Relaxed structures from a DFT study of one H2O molecule in borophosphosilicate glass with three B and two P to 14 Si (modelled as Si28B6P4O75)

They can include metastable forms, forms that only their symmetry keeps from distorting, and reference structures, such as a clean host or a free molecule. Many lattices were held, and may come from another functional. Learned potentials proposed many of the starting structures, and made any amorphous part.

A cell of the film with one added H2O (6 B, 2 H, 76 O, 4 P and 28 Si atoms), relaxed in r2SCAN+rVV10:
116
Lattice="11.5217 0.0742 -0.0318 0.0749 11.6752 -0.374 -0.0308 -0.3733 11.58" pbc="T T T"
O 2.049 3.299 0.279
Si 8.531 8.092 0.277
O 6.38 11.067 0.328
Si 3.628 3.624 0.432
O 1.878 6.6 0.394
O 4.213 7.684 0.41
O 3.829 10.421 0.368
Si 0.333 0.682 0.501
Si 7.241 0.703 0.47
O 9.206 9.53 0.499
O 3.922 5.215 0.568
P 3.358 6.628 0.917
O 11.204 11.235 0.884
O 8.679 0.433 1.15
O 9.506 5.09 1.123
O 6.547 1.958 1.248
B 1.182 3.125 1.331
Si 5.098 10.773 1.275
Si 9.667 10.866 1.256
O 0.413 2.009 1.425
O 8.315 7.385 1.724
O 4.148 2.967 1.808
Si 5.317 1.984 2.304
O 1.143 4.066 2.318
Si 8.853 5.965 2.317
O 5.487 9.683 2.412
O 4.719 0.492 2.454
O 3.139 6.631 2.481
O 9.554 10.659 2.853
O 7.565 5.215 2.953
O 10.038 6.215 3.38
O 5.293 5.48 3.451
B 6.589 5.841 3.684
O 5.786 2.522 3.767
Si 3.783 5.879 3.782
B 5.355 9.788 3.771
Si 1.476 3.928 3.894
O 11.444 0.378 4.232
O 2.928 4.58 4.167
Si 10.354 10.989 4.213
O 1.603 2.362 4.261
O 4.217 10.356 4.286
O 6.9 6.836 4.546
O 6.335 9.368 4.611
O 0.358 4.714 4.745
Si 10.571 5.742 4.824
O 11.032 9.653 4.841
Si 1.005 1.134 5.114
O 3.639 6.912 5.059
O 6.944 0.923 5.236
P 5.805 2.013 5.243
O 8.756 8.516 5.236
Si 7.188 8.203 5.32
O 4.479 1.205 5.383
Si 3.806 11.476 5.357
O 9.384 4.907 5.52
O 2.158 0.112 5.6
O 10.956 7.083 5.649
O 9.281 -0.083 5.705
Si 10.282 8.547 5.766
Si 8.221 0.974 6.294
O 8.836 2.454 6.276
O 5.984 3.042 6.251
O 0.259 1.752 6.399
P 4.161 6.559 6.506
O 5.342 5.709 6.552
Si 9.21 3.932 6.8
O 6.829 8.158 6.908
H 1.55 9.985 6.855
O 4.124 10.986 6.857
O 4.434 7.969 7.148
O 2.925 5.968 7.266
O 10.301 9.018 7.301
O 1.783 3.627 7.442
H 2.596 9.011 7.413
O 1.64 9.172 7.374
O 10.677 3.919 7.529
Si 0.397 2.837 7.572
O 7.658 0.456 7.7
B 5.757 7.984 7.716
O 8.131 4.609 7.765
Si 2.779 4.631 8.212
O 11.012 11.457 8.151
Si 4.691 11.395 8.32
O 4.162 3.896 8.483
Si 10.3 10.008 8.544
O 6.108 10.651 8.584
O 4.845 1.319 8.659
Si 7.56 11.386 8.745
O 9.457 1.788 8.986
O 0.449 1.941 8.964
O 5.827 7.843 9.046
O 8.776 10.33 8.995
P 10.722 1.139 9.297
Si 5.022 2.794 9.284
Si 7.579 4.491 9.27
O 6.548 3.262 9.399
O 3.634 10.913 9.431
O 2.146 5.078 9.62
O 6.844 5.847 9.743
O 0.605 7.206 9.84
O 11.188 9.434 9.75
B 6.621 7.176 9.937
B 0.768 8.558 9.956
O 8.867 4.276 10.228
O 1.971 9.048 10.363
O 7.347 0.613 10.469
Si 1.102 5.861 10.556
Si 2.822 10.369 10.716
O 10.871 0.788 10.79
O 4.402 2.662 10.778
O 11.376 4.958 10.841
O 9.507 6.753 11.022
O 7.145 7.868 10.993
Si 9.802 5.159 11.177
O 1.751 -0.115 11.56

A cell of the film with one added H2O (6 B, 2 H, 76 O, 4 P and 28 Si atoms), relaxed in r2SCAN+rVV10:
116
Lattice="11.4951 -0.2187 0.25 -0.2227 11.9696 -0.2084 0.2532 -0.2089 11.893" pbc="T T T"
B 1.712 1.518 0.11
O 4.717 7.12 0.23
O 1.936 2.851 0.338
O 6.474 5.248 0.42
O 3.877 4.64 0.627
O 5.222 9.606 0.938
O 11.271 10.032 0.872
O 1.022 0.75 1.008
Si 5.026 5.728 0.977
O 4.537 1.388 1.117
O 8.527 3.799 1.285
Si 2.694 3.808 1.386
Si 0.599 11.31 1.549
O 2.021 10.717 2.03
O 1.688 4.812 2.12
B 4.409 2.031 2.337
O 6.366 11.594 2.296
Si 5.667 10.146 2.388
O 7.851 1.744 2.513
O 3.421 2.921 2.545
O 5.106 5.954 2.565
P 8.434 3.182 2.692
O 9.959 2.878 2.954
O 6.745 9.167 3.12
O 11.152 11.247 3.094
Si 6.674 0.974 3.343
O 5.305 1.812 3.333
O 4.348 10.373 3.267
Si 2.778 10.64 3.467
Si 1.438 5.408 3.591
O 1.92 6.949 3.597
O 8.628 10.555 3.555
O 7.71 3.963 3.687
B 7.964 9.354 3.734
O 0.554 2.389 3.897
Si 5.152 6.338 4.13
Si 9.938 11.323 4.117
O 11.36 5.167 4.153
P 10.614 2.292 4.298
O 2.767 0.101 4.406
O 4.287 7.69 4.399
O 2.219 9.409 4.351
O 9.821 0.962 4.546
O 8.518 8.377 4.508
O 6.646 6.579 4.616
Si 2.696 7.899 4.643
O 2.199 4.619 4.783
O 7.073 0.818 4.917
O 4.526 5.127 4.99
O 9.125 5.857 5.142
Si 8.028 7.016 5.276
O 10.055 3.279 5.38
B 3.394 4.521 5.437
Si 10.38 4.918 5.398
H 7.122 4.037 5.468
O 10.303 10.708 5.559
B 2.74 0.352 5.75
O 2.34 7.466 6.154
P 6.319 0.82 6.301
O 2.221 1.5 6.266
O 5.097 1.604 6.348
O 5.852 11.256 6.324
O 6.961 4.089 6.427
O 2.906 11.299 6.376
H 6.019 3.879 6.523
O 3.461 3.841 6.616
O 11.053 5.245 6.817
O 7.897 7.358 6.845
O 8.094 10.169 7.008
Si 9.62 10.734 7.022
O 7.409 1.21 7.335
Si 2.442 2.751 7.256
O 0.994 3.441 7.507
Si 6.54 10.305 7.457
O 5.642 8.981 7.578
O 9.833 0.321 7.712
B 2.622 11.377 7.705
Si 0.394 4.896 7.842
Si 2.184 7.362 7.755
O 10.499 9.801 7.985
O 1.35 11.122 8.129
O 1.59 5.927 8.168
O 1.142 8.503 8.212
Si 8.719 1.331 8.309
O 9.17 2.855 8.386
Si 7.767 6.838 8.357
O 8.48 5.423 8.534
O 3.624 7.546 8.459
Si 0.409 9.888 8.509
O 2.989 2.308 8.716
O 3.784 -0.183 8.81
O 6.192 6.756 8.785
Si 5.129 7.99 8.774
O 6.467 10.998 8.898
Si 9.269 4.227 9.241
O 10.845 4.586 9.333
O 8.499 7.951 9.311
Si 3.502 1.148 9.701
O 8.385 0.821 9.818
O 0.061 10.008 10.094
Si 7.368 11.476 10.137
O 5.197 8.717 10.236
O 4.884 1.582 10.403
O 8.359 10.284 10.59
O 8.609 4.028 10.693
O 2.406 0.752 10.838
Si 8.527 8.675 10.754
O 0.869 7.926 11.355
O 6.612 -0.073 11.55
O 9.918 8.404 11.557
P 11.438 8.822 11.573
Si 5.758 1.29 11.72
O 7.34 8.055 11.652
Si 5.725 8.268 11.707
O 6.795 2.493 11.909
Si 7.691 3.81 11.971

A cell of the film with one added H2O (6 B, 2 H, 76 O, 4 P and 28 Si atoms), relaxed in r2SCAN+rVV10:
116
Lattice="11.4951 -0.2187 0.25 -0.2227 11.9696 -0.2084 0.2532 -0.2089 11.893" pbc="T T T"
B 1.691 1.523 0.129
O 1.957 2.854 0.32
O 4.75 7.119 0.305
O 6.498 5.244 0.517
O 3.893 4.638 0.639
O 11.248 10.099 0.839
O 5.249 9.628 0.915
Si 5.038 5.714 1.042
O 1.034 0.787 1.078
O 4.573 1.405 1.138
O 8.562 3.701 1.162
Si 2.702 3.807 1.384
Si 0.591 11.322 1.564
O 1.999 10.68 2.027
O 1.698 4.815 2.116
O 6.355 11.607 2.314
B 4.405 2.033 2.357
Si 5.665 10.157 2.378
O 7.81 1.774 2.516
O 3.407 2.914 2.55
P 8.44 3.204 2.619
O 5.06 5.905 2.637
O 9.958 2.852 2.904
O 6.74 9.17 3.105
O 11.15 11.231 3.115
O 4.334 10.356 3.245
Si 6.655 0.992 3.353
O 5.269 1.801 3.379
Si 2.766 10.624 3.46
O 8.616 10.569 3.539
O 7.756 4.074 3.561
Si 1.464 5.404 3.593
O 1.94 6.948 3.604
B 7.964 9.362 3.703
O 0.541 2.398 3.881
O 11.38 5.168 4.142
Si 9.923 11.327 4.12
Si 5.156 6.316 4.193
P 10.598 2.296 4.262
O 2.743 0.096 4.374
O 4.3 7.682 4.445
O 2.23 9.407 4.378
O 9.81 0.966 4.534
O 8.538 8.378 4.454
O 6.658 6.571 4.652
Si 2.705 7.893 4.661
O 2.24 4.616 4.776
O 7.063 0.82 4.923
O 4.553 5.14 5.117
O 9.144 5.874 5.17
O 10.029 3.289 5.337
Si 8.053 7.041 5.253
Si 10.394 4.917 5.379
B 3.402 4.522 5.494
O 10.268 10.707 5.563
B 2.717 0.385 5.71
O 2.183 1.538 6.194
O 2.327 7.458 6.168
P 6.367 0.854 6.328
O 5.83 11.307 6.364
O 2.955 11.385 6.36
O 5.203 1.719 6.454
O 3.406 3.844 6.678
O 11.089 5.218 6.793
O 7.914 7.428 6.816
O 8.07 10.207 7.032
Si 9.614 10.719 7.038
O 7.521 1.2 7.302
Si 2.394 2.724 7.269
Si 6.518 10.342 7.488
O 0.957 3.412 7.578
O 5.634 9.007 7.599
B 2.582 11.352 7.665
O 9.899 0.291 7.773
H 5.642 3.112 7.831
Si 2.185 7.343 7.768
Si 0.381 4.892 7.855
O 10.461 9.717 7.968
O 1.273 11.096 7.965
O 1.592 5.907 8.18
O 1.152 8.484 8.24
Si 8.783 1.32 8.337
Si 7.791 6.852 8.308
O 9.228 2.846 8.391
O 8.474 5.407 8.358
O 6.119 3.592 8.532
H 5.772 4.494 8.489
O 3.637 7.517 8.456
Si 0.387 9.865 8.473
O 2.958 2.18 8.685
O 6.205 6.741 8.719
O 3.465 11.644 8.661
Si 5.136 7.978 8.768
O 6.442 11.035 8.928
Si 9.232 4.255 9.19
O 10.801 4.652 9.321
O 8.514 7.903 9.321
Si 3.439 1.045 9.716
O 8.417 0.815 9.835
O 0.076 10.046 10.062
O 5.225 8.659 10.245
Si 7.379 11.484 10.156
O 4.819 1.447 10.421
O 8.536 4.155 10.63
O 8.353 10.261 10.565
O 2.314 0.722 10.849
Si 8.543 8.658 10.751
O 0.918 8.001 11.363
O 9.951 8.413 11.527
O 6.658 -0.053 11.589
P 11.46 8.872 11.554
Si 5.752 1.285 11.71
O 7.369 8.036 11.665
Si 5.754 8.249 11.727
O 6.744 2.533 11.796
Si 7.672 3.821 11.92

A cell of the film with one added H2O (6 B, 2 H, 76 O, 4 P and 28 Si atoms), relaxed in r2SCAN+rVV10:
116
Lattice="11.4951 -0.2187 0.25 -0.2227 11.9696 -0.2084 0.2532 -0.2089 11.893" pbc="T T T"
B 1.74 1.482 0.107
O 1.974 2.812 0.282
O 4.749 7.123 0.295
O 6.542 5.276 0.512
O 3.968 4.611 0.613
O 5.227 9.639 0.937
O 11.284 10.017 0.881
O 1.027 0.741 1.018
Si 5.066 5.718 1.028
O 4.581 1.418 1.105
O 8.601 3.733 1.205
Si 2.683 3.854 1.286
Si 0.601 11.309 1.563
O 2.012 10.695 2.047
O 1.698 4.822 2.096
B 4.389 2.078 2.312
O 6.339 11.627 2.33
Si 5.658 10.172 2.396
O 7.813 1.786 2.519
O 3.387 2.949 2.476
O 5.089 5.92 2.621
P 8.467 3.202 2.651
O 9.979 2.828 2.93
O 6.736 9.179 3.111
O 11.14 11.242 3.098
O 5.258 1.853 3.339
O 4.337 10.361 3.28
Si 6.633 1.027 3.35
Si 2.768 10.625 3.485
O 8.616 10.565 3.549
O 7.794 4.064 3.608
Si 1.462 5.389 3.573
O 1.932 6.937 3.598
B 7.956 9.364 3.718
O 0.552 2.369 3.931
O 11.373 5.154 4.119
Si 9.927 11.322 4.122
Si 5.156 6.302 4.185
P 10.61 2.281 4.296
O 2.736 0.087 4.416
O 4.298 7.666 4.441
O 2.223 9.389 4.371
O 8.518 8.381 4.481
O 9.81 0.956 4.565
O 6.654 6.554 4.665
Si 2.703 7.878 4.652
O 2.224 4.604 4.765
O 7.043 0.869 4.923
O 4.542 5.112 5.08
O 9.153 5.884 5.185
Si 8.043 7.034 5.271
O 10.04 3.288 5.358
Si 10.403 4.919 5.37
B 3.393 4.497 5.47
O 10.283 10.684 5.558
B 2.719 0.336 5.761
O 2.33 7.44 6.162
P 6.299 0.847 6.307
O 2.18 1.468 6.293
O 5.87 11.277 6.329
O 5.066 1.608 6.381
O 2.917 11.283 6.374
O 3.397 3.823 6.653
O 11.118 5.234 6.773
O 7.895 7.405 6.838
O 8.087 10.172 7.047
Si 9.613 10.734 7.026
O 7.399 1.272 7.33
Si 2.407 2.716 7.288
Si 6.528 10.327 7.476
O 0.959 3.406 7.575
O 5.618 9.01 7.602
O 9.828 0.332 7.68
B 2.639 11.342 7.702
Si 0.392 4.888 7.835
Si 2.177 7.343 7.756
O 10.493 9.813 8.005
O 1.368 11.076 8.127
O 1.607 5.897 8.194
O 1.105 8.458 8.213
Si 8.722 1.336 8.297
Si 7.76 6.845 8.335
O 9.165 2.864 8.38
O 8.396 5.373 8.39
O 3.609 7.551 8.477
Si 0.408 9.863 8.509
O 3.579 11.74 8.601
O 2.962 2.254 8.741
O 6.188 6.779 8.772
Si 5.115 8.003 8.788
O 6.452 11.028 8.913
Si 9.236 4.26 9.197
O 10.794 4.667 9.287
O 8.538 7.877 9.336
Si 3.514 1.097 9.71
O 8.418 0.812 9.804
O 0.086 9.973 10.103
Si 7.387 11.482 10.138
O 5.182 8.7 10.261
O 4.906 1.543 10.381
H 2.214 5.252 10.434
O 8.367 10.262 10.548
O 8.576 4.139 10.652
Si 8.532 8.658 10.753
O 2.444 0.666 10.86
O 1.813 5.22 11.312
H 1.444 6.114 11.45
O 0.852 7.898 11.388
O 6.67 -0.043 11.57
O 9.92 8.4 11.57
P 11.435 8.812 11.59
Si 5.788 1.313 11.705
O 7.342 8.065 11.657
Si 5.728 8.272 11.735
O 6.803 2.543 11.826
Si 7.719 3.839 11.959

A cell of the film with one added H2O (6 B, 2 H, 76 O, 4 P and 28 Si atoms), relaxed in r2SCAN+rVV10:
116
Lattice="11.4951 -0.2187 0.25 -0.2227 11.9696 -0.2084 0.2532 -0.2089 11.893" pbc="T T T"
B 1.725 1.519 0.112
O 4.704 7.082 0.248
O 1.948 2.851 0.339
O 6.509 5.229 0.488
H 2.807 9.606 0.628
O 3.924 4.608 0.669
O 11.295 10.015 0.884
O 1.03 0.748 1.011
Si 5.057 5.72 1.02
O 5.244 9.652 0.957
O 4.568 1.418 1.113
O 8.608 3.757 1.212
Si 2.711 3.796 1.396
Si 0.603 11.317 1.555
O 2.036 10.718 2.04
O 1.706 4.82 2.104
B 4.422 2.043 2.341
O 6.384 11.625 2.315
Si 5.686 10.178 2.401
O 7.876 1.775 2.51
O 3.397 2.888 2.561
O 5.13 5.961 2.609
P 8.484 3.211 2.653
O 10.006 2.87 2.932
O 6.748 9.193 3.149
O 11.171 11.249 3.104
Si 6.698 1.018 3.342
O 5.324 1.845 3.332
O 4.359 10.399 3.28
Si 2.791 10.65 3.496
O 8.643 10.574 3.546
O 7.78 4.043 3.614
Si 1.463 5.416 3.576
O 1.934 6.962 3.577
B 7.978 9.375 3.731
O 0.578 2.392 3.918
O 11.381 5.175 4.13
Si 9.949 11.335 4.12
Si 5.176 6.329 4.178
P 10.635 2.301 4.29
O 2.751 0.1 4.435
O 4.295 7.679 4.436
O 2.231 9.405 4.35
O 9.84 0.972 4.546
O 8.549 8.393 4.488
Si 2.703 7.893 4.647
O 6.656 6.598 4.701
O 2.237 4.636 4.76
O 7.095 0.869 4.917
O 4.561 5.12 5.047
O 9.145 5.873 5.147
Si 8.068 7.049 5.281
O 10.064 3.294 5.362
Si 10.402 4.931 5.374
B 3.414 4.516 5.453
O 10.31 10.704 5.554
B 2.712 0.335 5.785
O 2.306 7.466 6.151
P 6.319 0.836 6.286
O 2.196 1.479 6.309
O 5.085 1.598 6.344
O 5.878 11.264 6.278
O 2.848 11.263 6.401
O 3.421 3.836 6.628
O 11.087 5.258 6.787
O 7.991 7.405 6.856
O 8.099 10.167 7.009
Si 9.626 10.72 7.016
O 7.405 1.251 7.326
Si 2.417 2.75 7.275
Si 6.533 10.305 7.421
O 0.961 3.43 7.526
O 5.65 8.97 7.507
O 9.837 0.307 7.703
B 2.603 11.363 7.739
Si 0.391 4.903 7.83
Si 2.186 7.35 7.752
O 10.508 9.777 7.967
O 1.601 5.912 8.173
O 1.14 8.472 8.249
O 1.354 11.087 8.216
Si 8.717 1.302 8.311
Si 7.786 6.808 8.334
O 9.177 2.824 8.401
O 8.421 5.334 8.378
O 3.635 7.541 8.435
Si 0.393 9.852 8.531
O 2.963 2.328 8.742
O 6.193 6.716 8.667
Si 5.156 7.971 8.707
O 3.785 -0.155 8.799
O 6.423 11.015 8.85
Si 9.249 4.228 9.202
O 10.81 4.633 9.299
O 8.514 7.81 9.399
Si 3.503 1.164 9.705
O 8.383 0.77 9.808
O 5.315 8.693 10.145
Si 7.327 11.438 10.109
O 4.886 1.605 10.4
O 11.472 9.728 10.355
O 8.289 10.216 10.534
O 8.575 4.111 10.651
O 2.419 0.746 10.848
Si 8.43 8.616 10.806
O 0.74 7.866 11.384
O 6.59 -0.085 11.527
H 2.492 8.318 11.562
P 11.343 8.803 11.604
Si 5.774 1.301 11.705
O 7.233 8.046 11.699
Si 5.579 8.296 11.706
O 9.826 8.428 11.655
O 3.259 8.915 11.703
O 6.839 2.486 11.86
Si 7.718 3.814 11.959

A cell of the film with one added H2O (6 B, 2 H, 76 O, 4 P and 28 Si atoms), relaxed in r2SCAN+rVV10:
116
Lattice="11.4951 -0.2187 0.25 -0.2227 11.9696 -0.2084 0.2532 -0.2089 11.893" pbc="T T T"
B 1.736 1.605 0.119
O 1.964 2.94 0.324
O 6.502 5.309 0.349
O 4.725 7.174 0.251
O -0.143 10.358 0.603
O 3.914 4.702 0.667
O 5.143 9.686 0.937
O 1.073 0.848 1.048
Si 5.081 5.782 0.982
O 4.506 1.435 1.092
O 8.543 3.838 1.24
Si 2.714 3.875 1.401
H 9.118 8.491 1.414
Si 0.679 11.399 1.573
O 2.11 10.795 2.014
O 1.7 4.882 2.123
B 4.396 2.063 2.324
O 8.953 8.215 2.343
O 6.397 11.618 2.25
Si 5.704 10.164 2.382
O 7.835 1.802 2.471
O 3.413 2.958 2.551
O 5.249 5.993 2.563
P 8.44 3.232 2.658
H 9.764 7.834 2.713
O 9.968 2.887 2.9
O 6.784 9.148 3
O 11.248 11.276 3.13
Si 6.679 1 3.294
O 5.299 1.82 3.302
O 4.415 10.417 3.312
O 8.724 10.509 3.39
B 8.127 9.202 3.467
Si 2.843 10.695 3.468
Si 1.382 5.465 3.587
O 1.812 7.023 3.613
O 7.755 4.033 3.657
O 0.546 2.428 3.89
O 11.286 5.207 4.089
Si 5.157 6.344 4.135
Si 9.938 11.316 4.051
P 10.599 2.305 4.253
O 4.247 7.681 4.331
O 2.238 9.462 4.319
O 2.812 0.15 4.413
O 9.818 0.964 4.478
Si 2.676 7.943 4.619
O 8.444 8.466 4.631
O 2.13 4.694 4.795
O 6.588 6.602 4.778
O 7.073 0.832 4.867
O 4.476 5.117 4.921
O 9.077 5.908 5.178
O 10.015 3.294 5.329
Si 7.995 7.095 5.343
B 3.347 4.548 5.411
Si 10.323 4.938 5.352
O 10.24 10.714 5.517
B 2.75 0.382 5.758
O 2.353 7.543 6.149
P 6.298 0.838 6.235
O 2.202 1.513 6.284
O 5.069 1.607 6.282
O 5.852 11.274 6.273
O 2.883 11.312 6.382
O 3.409 3.875 6.59
O 11.039 5.258 6.755
O 7.911 7.408 6.924
Si 9.587 10.745 6.987
O 8.065 10.191 7.075
Si 2.411 2.787 7.247
O 7.388 1.281 7.262
Si 6.495 10.341 7.439
O 0.954 3.46 7.503
O 5.605 9.011 7.582
O 9.814 0.338 7.668
Si 2.178 7.394 7.74
B 2.596 11.416 7.707
Si 0.367 4.928 7.791
O 10.492 9.813 7.937
O 1.562 5.958 8.118
O 1.327 11.154 8.142
Si 8.698 1.353 8.242
O 1.141 8.532 8.227
O 9.163 2.876 8.313
Si 7.767 6.853 8.412
O 8.364 5.368 8.47
O 3.612 7.547 8.47
Si 0.386 9.912 8.479
O 2.968 2.373 8.713
O 3.751 -0.121 8.806
Si 5.102 8.034 8.791
O 6.197 6.828 8.852
O 6.363 11.083 8.855
Si 9.241 4.233 9.193
O 10.798 4.656 9.272
O 8.592 7.863 9.405
Si 3.482 1.213 9.694
O 8.339 0.869 9.752
Si 7.306 11.536 10.071
O 5.147 8.777 10.245
O 11.492 9.816 10.314
O 4.873 1.638 10.385
O 8.312 10.326 10.452
O 8.61 4.019 10.65
Si 8.494 8.747 10.747
O 2.393 0.823 10.842
O 0.746 7.95 11.376
O 6.599 -0.023 11.523
P 11.417 8.923 11.583
Si 5.739 1.338 11.706
O 7.305 8.176 11.666
Si 5.679 8.348 11.723
O 9.849 8.598 11.677
O 6.775 2.541 11.906
Si 7.696 3.841 11.939

A cell of the film with one added H2O (6 B, 2 H, 76 O, 4 P and 28 Si atoms), relaxed in r2SCAN+rVV10:
116
Lattice="11.4951 -0.2187 0.25 -0.2227 11.9696 -0.2084 0.2532 -0.2089 11.893" pbc="T T T"
B 1.721 1.455 0.148
O 1.961 2.793 0.335
H 9.484 11.481 0.255
O 4.73 7.098 0.35
O 6.474 5.21 0.467
O 3.88 4.603 0.647
O -0.151 10.195 0.614
Si 5.031 5.673 1.043
O 5.261 9.602 0.965
O 9.461 0.2 1.095
O 1.075 0.704 1.087
O 4.592 1.345 1.148
O 8.532 3.709 1.223
H 8.579 -0.05 1.41
Si 2.697 3.758 1.393
Si 0.647 11.244 1.582
O 2.079 10.639 2.035
O 1.692 4.763 2.129
B 4.386 1.953 2.375
Si 5.699 10.113 2.428
O 6.437 11.553 2.36
O 7.716 1.8 2.571
O 3.414 2.863 2.55
O 5.111 5.827 2.639
P 8.418 3.193 2.672
O 9.927 2.796 2.917
O 6.756 9.097 3.139
O 11.234 11.108 3.155
O 4.387 10.357 3.311
Si 6.628 0.943 3.416
O 5.196 1.661 3.425
O 8.672 10.446 3.514
Si 2.803 10.586 3.49
O 7.78 4.076 3.633
Si 1.436 5.343 3.606
O 1.903 6.89 3.634
B 7.992 9.266 3.725
O 0.538 2.327 3.848
O 11.348 5.096 4.143
Si 9.961 11.233 4.096
P 10.596 2.212 4.244
Si 5.157 6.241 4.197
O 2.742 0.045 4.415
O 4.296 7.609 4.413
O 2.259 9.349 4.374
O 9.821 0.869 4.49
O 8.541 8.287 4.499
O 6.642 6.502 4.706
Si 2.709 7.831 4.666
O 2.205 4.551 4.789
O 7.056 0.785 4.981
O 4.524 5.064 5.093
O 9.13 5.789 5.241
O 10.038 3.188 5.347
Si 8.042 6.959 5.307
Si 10.382 4.823 5.393
B 3.377 4.455 5.496
O 10.265 10.632 5.561
B 2.707 0.314 5.755
O 2.364 7.413 6.185
O 2.166 1.457 6.258
P 6.285 0.8 6.358
O 5.072 1.593 6.402
O 5.815 11.241 6.394
O 2.91 11.282 6.389
O 3.388 3.789 6.68
O 11.096 5.125 6.797
O 7.896 7.356 6.869
O 8.054 10.134 7.033
Si 9.587 10.679 7.019
Si 2.408 2.666 7.301
O 7.381 1.217 7.386
Si 6.507 10.275 7.507
O 0.969 3.349 7.632
O 5.609 8.953 7.632
O 9.817 0.275 7.683
B 2.587 11.295 7.707
Si 2.175 7.307 7.781
Si 0.391 4.832 7.867
O 10.447 9.738 7.999
O 1.289 11.062 8.072
O 1.581 5.869 8.188
O 1.112 8.443 8.21
Si 8.725 1.276 8.324
O 9.169 2.803 8.399
O 8.395 5.312 8.404
Si 7.761 6.785 8.363
O 3.603 7.503 8.513
Si 0.371 9.827 8.497
O 2.986 2.153 8.725
O 3.508 11.616 8.659
O 6.189 6.725 8.803
Si 5.109 7.947 8.821
O 6.458 10.961 8.953
Si 9.234 4.201 9.214
O 10.793 4.605 9.322
O 8.551 7.803 9.37
Si 3.48 1.004 9.731
O 8.433 0.744 9.83
O 0.044 9.956 10.09
Si 7.4 11.42 10.169
O 5.194 8.647 10.293
O 4.875 1.415 10.418
O 8.373 10.191 10.581
O 8.557 4.075 10.66
Si 8.547 8.582 10.786
O 2.379 0.658 10.876
O 0.886 7.862 11.318
O 6.687 -0.111 11.61
O 9.937 8.366 11.609
P 11.467 8.766 11.573
Si 5.779 1.229 11.73
O 7.351 7.995 11.689
O 6.768 2.48 11.813
Si 5.737 8.224 11.766
Si 7.677 3.78 11.95

A cell of the film with one added H2O (6 B, 2 H, 76 O, 4 P and 28 Si atoms), relaxed in r2SCAN+rVV10:
116
Lattice="11.787 -0.1262 0.1582 -0.1263 11.8653 0.0899 0.1592 0.0905 11.5547" pbc="T T T"
Si 3.956 11.718 0.182
H 10.641 2.414 0.365
O 4.92 1.157 0.524
Si 5.205 2.727 0.517
O 9.725 10.632 0.521
O 8.487 0.996 0.83
O 1.64 3.445 0.912
O 10.532 2.298 1.331
Si 5.632 7.292 1.315
O 8.363 3.34 1.362
O 3.844 10.721 1.441
O 11.257 8.756 1.536
H 11.099 1.497 1.616
O 4.612 8.487 1.612
B 8.994 2.058 1.662
O 4.982 5.876 1.822
O 5.401 3.419 1.999
O 7.06 7.597 1.976
O 11.779 0.192 2.084
B 4.176 9.643 2.195
P 2.252 3.174 2.342
O 2.953 1.911 2.479
O 3.174 4.455 2.58
P 4.772 4.641 2.752
B 8.113 7.351 2.795
B 11.493 8.782 2.853
O 8.944 1.771 3.035
O 8.538 6.082 3.011
O 1.058 3.384 3.3
O 0.084 7.765 3.306
O 8.764 8.406 3.41
P 11.633 11.491 3.534
O 4.018 9.71 3.562
O 11.401 9.949 3.62
O 8.315 11.019 3.57
O 10.46 4.393 3.665
Si 9.046 0.553 4.034
O 5.191 4.8 4.127
O 1.182 11.826 4.125
Si 9.323 5.405 4.248
O 6.478 9.19 4.215
Si 0.066 4.236 4.272
Si 8.038 9.585 4.256
O 10.652 0.227 4.357
O 0.765 5.646 4.689
Si 5.031 9.544 4.811
Si 11.72 6.927 4.908
O 10.164 6.509 5.122
O 8.268 4.655 5.19
O 8.353 0.951 5.409
Si 1.783 0.043 5.601
O 3.267 0.661 5.661
O 11.511 3.211 5.725
O 5.173 10.903 5.652
O 4.573 8.391 5.835
O 8.534 9.7 5.795
O 0.44 8.053 5.884
O 5.815 1.488 6.164
Si 4.706 0.327 6.322
O 0.756 1.032 6.322
O 1.571 10.427 6.319
Si 7.384 1.428 6.594
Si 7.786 4.428 6.711
Si 0.43 2.542 6.776
O 6.277 4.969 6.909
Si 1.191 8.991 6.959
B 8.482 9.072 7.012
O 7.853 2.872 7.093
O 1.809 3.306 7.122
O 8.512 7.715 7.081
O 2.526 8.234 7.428
Si 4.13 8.184 7.376
O 8.776 5.208 7.715
O 7.547 0.348 7.78
O 4.491 0.028 7.898
O 4.627 6.765 7.892
O 4.027 4.224 8.114
Si 5.234 5.294 8.079
O 0.209 9.15 8.233
O 8.41 9.783 8.174
O 11.286 2.304 8.252
Si 8.951 6.698 8.275
Si 2.446 4.073 8.367
O 4.746 9.323 8.365
O 10.056 11.793 8.353
O 1.73 5.53 8.587
Si 8.519 11.326 8.641
O 10.492 6.89 8.693
Si 4.178 10.68 9.042
O 0.892 0.488 9.141
Si 11.17 0.92 9.092
O 2.584 10.482 9.315
O 5.986 5.264 9.513
Si 11.461 7.92 9.458
O 8 6.972 9.559
O 2.181 3.258 9.77
B 1.655 6.141 9.817
O 0.912 7.259 9.995
Si 1.628 11.426 10.23
O 8.223 11.485 10.224
O 9.081 3.521 10.421
Si 6.901 6.209 10.441
O 4.849 11.063 10.47
O 10.538 1.04 10.576
O 10.626 8.677 10.608
O 2.332 5.591 10.899
O 2.76 0.39 11.121
Si 2.638 4.008 11.134
O 0.655 10.534 11.131
O 6.734 3.009 11.228
Si 9.342 0.163 11.296
O 5.994 7.254 11.272
O 4.19 3.691 11.39
P 8.096 3.771 11.47
O 7.627 5.273 11.58
Si 11.083 9.702 11.774
